Relaxed structures: Pnma NiGe(001) on Fd-3m C(100)

2 cells of NiGe(001) on 6 of C(100), with [010] along [001]; the film is strained by +3.9% and +0.4% in the plane and −2.6% along its normal. The learned potential PET-MAD placed the film on the substrate, for up to three pairs of terminations. DFT then relaxed up to 6 Å on each side of the interface, with the rest of the substrate held and the rest of the film rigid, and the same atoms of each slab alone.

The interface (96 C, 16 Ge, 12 H and 16 Ni atoms), relaxed in r2SCAN+rVV10:
140
Lattice="2.5165 2.5165 0 -7.5494 7.5494 0 0 0 40.32" pbc="T T F"
H -0.246 1.26 7.323
H -2.762 3.776 7.323
H -0.246 3.776 7.323
H -5.279 6.293 7.323
H -2.762 6.293 7.323
H -5.279 8.809 7.323
H 1.154 1.255 8.088
H -1.362 3.772 8.088
H 1.155 3.772 8.088
H -3.878 6.288 8.088
H -1.362 6.288 8.088
H -3.878 8.805 8.088
C 0.148 1.259 8.34
C -2.368 3.776 8.34
C 0.148 3.775 8.34
C -4.884 6.292 8.34
C -2.368 6.292 8.34
C -4.884 8.808 8.34
C -0.005 2.517 9.175
C 2.511 2.517 9.175
C -2.522 5.034 9.175
C -0.005 5.034 9.175
C -2.522 7.55 9.175
C -5.038 7.55 9.175
C -1.26 2.517 10.074
C 1.256 2.517 10.074
C -3.776 5.033 10.074
C -1.26 5.033 10.074
C -6.293 7.55 10.074
C -3.776 7.55 10.074
C -1.258 1.258 10.958
C 1.259 1.258 10.958
C -3.774 3.775 10.958
C -1.258 3.775 10.958
C -6.291 6.291 10.958
C -3.774 6.291 10.958
C 0 1.258 11.846
C -2.516 3.774 11.846
C 0 3.774 11.846
C -5.033 6.291 11.846
C -2.517 6.291 11.846
C -5.033 8.807 11.846
C 0 0 12.732
C -2.517 2.517 12.732
C 0 2.516 12.732
C -5.033 5.033 12.732
C -2.516 5.033 12.732
C -5.033 7.549 12.732
C -1.258 2.517 13.621
C 1.258 2.516 13.621
C -3.775 5.033 13.621
C -1.258 5.033 13.621
C -6.291 7.549 13.621
C -3.775 7.549 13.621
C -1.258 1.258 14.511
C 1.258 1.258 14.511
C -3.775 3.775 14.511
C -1.258 3.775 14.511
C -6.291 6.291 14.511
C -3.775 6.291 14.511
C 0 1.258 15.401
C -2.516 3.775 15.401
C 0 3.775 15.401
C -5.033 6.291 15.401
C -2.516 6.291 15.401
C -5.033 8.808 15.401
C 0 0 16.29
C -2.517 2.517 16.29
C 0 2.516 16.29
C -5.033 5.033 16.29
C -2.516 5.033 16.29
C -5.033 7.549 16.29
C -1.258 2.517 17.18
C 1.258 2.516 17.18
C -3.775 5.033 17.18
C -1.258 5.033 17.18
C -6.291 7.549 17.18
C -3.775 7.549 17.18
C -1.261 1.262 18.068
C -1.25 3.777 18.071
C -3.772 6.288 18.072
C -1.263 6.292 18.073
C -6.285 8.807 18.068
C -3.786 8.803 18.068
C 0.001 1.266 18.935
C -2.513 3.775 18.939
C -5.043 6.28 18.936
C 0.008 3.783 18.981
C -2.518 6.291 18.984
C -5.036 8.798 18.98
C -0.001 0.063 19.83
C 0.003 2.473 19.849
C -2.508 4.972 19.845
C -2.498 2.581 19.858
C -5.043 5.099 19.863
C -5.042 7.455 19.858
C 1.261 2.522 20.731
C -3.77 5.043 20.748
C -1.231 2.535 20.789
C -1.236 5.031 20.756
C -6.314 7.527 20.766
C -3.79 7.53 20.811
C -1.658 6.3 21.488
C -5.838 8.792 21.488
C -4.319 8.789 21.536
C 0.931 3.775 21.559
C -3.319 6.279 21.619
C -0.821 3.804 21.651
Ge -0.416 1.006 23.197
Ge -3.499 3.914 23.265
Ni -5.22 8.717 23.353
Ni -1.242 4.113 23.636
Ni -3.366 6.169 23.762
Ge -5.633 6.198 24.418
Ni 0.48 2.533 24.634
Ge -1.911 2.33 24.977
Ge -2.119 5.154 25.771
Ge -5.671 8.79 25.807
Ni -4.496 5.045 26.303
Ni -0.646 1.128 26.544
Ni -6.268 6.862 27.033
Ni -2.599 3.115 27.09
Ge -0.169 3.179 27.629
Ge -3.912 6.997 27.599
Ge 0.049 0.485 28.699
Ge -3.726 4.259 28.699
Ni -1.335 4.388 29.264
Ni -5.109 8.163 29.264
Ni 0.573 2.479 29.913
Ni -3.202 6.253 29.913
Ge -1.803 2.338 30.378
Ge -5.578 6.113 30.378
Ge -2.04 5.09 31.602
Ge -5.815 8.864 31.602
Ni -0.624 1.16 32.033
Ni -4.399 4.935 32.033
Ni -2.451 2.986 32.571
Ni -6.226 6.761 32.571
Ge -0.154 3.204 33.051
Ge -3.928 6.979 33.051

The slab of Fd-3m C(100) alone (96 C and 12 H atoms), relaxed in r2SCAN+rVV10:
108
Lattice="2.5165 2.5165 0 -7.5494 7.5494 0 0 0 28" pbc="T T F"
H -0.246 1.26 6.931
H -2.762 3.776 6.931
H -0.246 3.776 6.931
H -5.279 6.293 6.931
H -2.762 6.293 6.931
H -5.279 8.809 6.931
H 1.154 1.255 7.696
H -1.362 3.772 7.696
H 1.155 3.772 7.696
H -3.878 6.288 7.696
H -1.362 6.288 7.696
H -3.878 8.805 7.696
C 0.148 1.259 7.948
C -2.368 3.776 7.948
C 0.148 3.775 7.948
C -4.884 6.292 7.948
C -2.368 6.292 7.948
C -4.884 8.808 7.948
C -0.005 2.517 8.783
C 2.511 2.517 8.783
C -2.522 5.034 8.783
C -0.005 5.034 8.783
C -2.522 7.55 8.783
C -5.038 7.55 8.783
C -1.26 2.517 9.682
C 1.256 2.517 9.682
C -3.776 5.033 9.682
C -1.26 5.033 9.682
C -6.293 7.55 9.682
C -3.776 7.55 9.682
C -1.258 1.258 10.565
C 1.259 1.258 10.565
C -3.774 3.775 10.565
C -1.258 3.775 10.565
C -6.291 6.291 10.565
C -3.774 6.291 10.565
C 0 1.258 11.453
C -2.516 3.774 11.453
C 0 3.774 11.453
C -5.033 6.291 11.453
C -2.517 6.291 11.453
C -5.033 8.807 11.453
C 0 0 12.339
C -2.517 2.517 12.339
C 0 2.516 12.339
C -5.033 5.033 12.339
C -2.516 5.033 12.339
C -5.033 7.549 12.339
C -1.258 2.517 13.229
C 1.258 2.516 13.229
C -3.775 5.033 13.229
C -1.258 5.033 13.229
C -6.291 7.549 13.229
C -3.775 7.549 13.229
C -1.258 1.258 14.119
C 1.258 1.258 14.119
C -3.775 3.775 14.119
C -1.258 3.775 14.119
C -6.291 6.291 14.119
C -3.775 6.291 14.119
C 0 1.258 15.008
C -2.516 3.775 15.008
C 0 3.775 15.008
C -5.033 6.291 15.008
C -2.516 6.291 15.008
C -5.033 8.808 15.008
C 0 0 15.898
C -2.517 2.517 15.898
C 0 2.516 15.898
C -5.033 5.033 15.898
C -2.516 5.033 15.898
C -5.033 7.549 15.898
C -1.258 2.517 16.788
C 1.258 2.516 16.788
C -3.775 5.033 16.788
C -1.258 5.033 16.788
C -6.291 7.549 16.788
C -3.775 7.549 16.788
C -1.251 3.774 17.679
C 1.253 3.775 17.68
C -3.769 6.291 17.679
C -1.266 6.291 17.679
C -6.282 8.807 17.678
C -3.782 8.808 17.678
C 0.003 1.257 18.54
C -2.517 3.776 18.54
C -5.034 6.289 18.541
C 0.001 3.773 18.597
C -2.517 6.295 18.596
C -5.033 8.806 18.598
C 0.001 0.087 19.465
C 0 2.428 19.466
C -2.518 2.605 19.464
C -2.515 4.948 19.463
C -5.029 5.121 19.469
C -5.032 7.459 19.466
C -1.26 2.516 20.407
C 1.259 2.518 20.409
C -3.77 5.035 20.41
C -1.259 5.034 20.41
C -6.29 7.545 20.41
C -3.773 7.549 20.409
C -0.693 3.774 21.077
C 0.693 3.776 21.079
C -3.205 6.292 21.079
C -1.82 6.295 21.08
C -5.725 8.806 21.075
C -4.339 8.805 21.081

The strained slab of Pnma NiGe(001) alone (16 Ge and 16 Ni atoms), relaxed in r2SCAN+rVV10:
32
Lattice="2.5165 2.5165 0 -7.5494 7.5494 0 0 0 23.04" pbc="T T F"
Ge -0.05 0.458 6.613
Ge -3.825 4.233 6.613
Ni -1.506 4.431 7.149
Ni -5.281 8.206 7.149
Ni 0.459 2.466 7.682
Ni -3.316 6.241 7.682
Ge -1.909 2.317 8.052
Ge -5.684 6.092 8.052
Ge -2.146 5.071 9.309
Ge -5.92 8.846 9.309
Ni -0.753 1.162 9.786
Ni -4.528 4.936 9.786
Ni -2.617 3.026 10.411
Ni -6.392 6.8 10.411
Ge -0.22 3.145 10.98
Ge -3.994 6.92 10.98
Ge -0.023 0.43 12.05
Ge -3.798 4.205 12.05
Ni -1.407 4.334 12.615
Ni -5.181 8.109 12.615
Ni 0.501 2.424 13.264
Ni -3.274 6.199 13.264
Ge -1.875 2.283 13.729
Ge -5.65 6.058 13.729
Ge -2.112 5.035 14.953
Ge -5.887 8.81 14.953
Ni -0.696 1.105 15.384
Ni -4.471 4.88 15.384
Ni -2.523 2.931 15.922
Ni -6.298 6.706 15.922
Ge -0.226 3.15 16.402
Ge -4.001 6.924 16.402
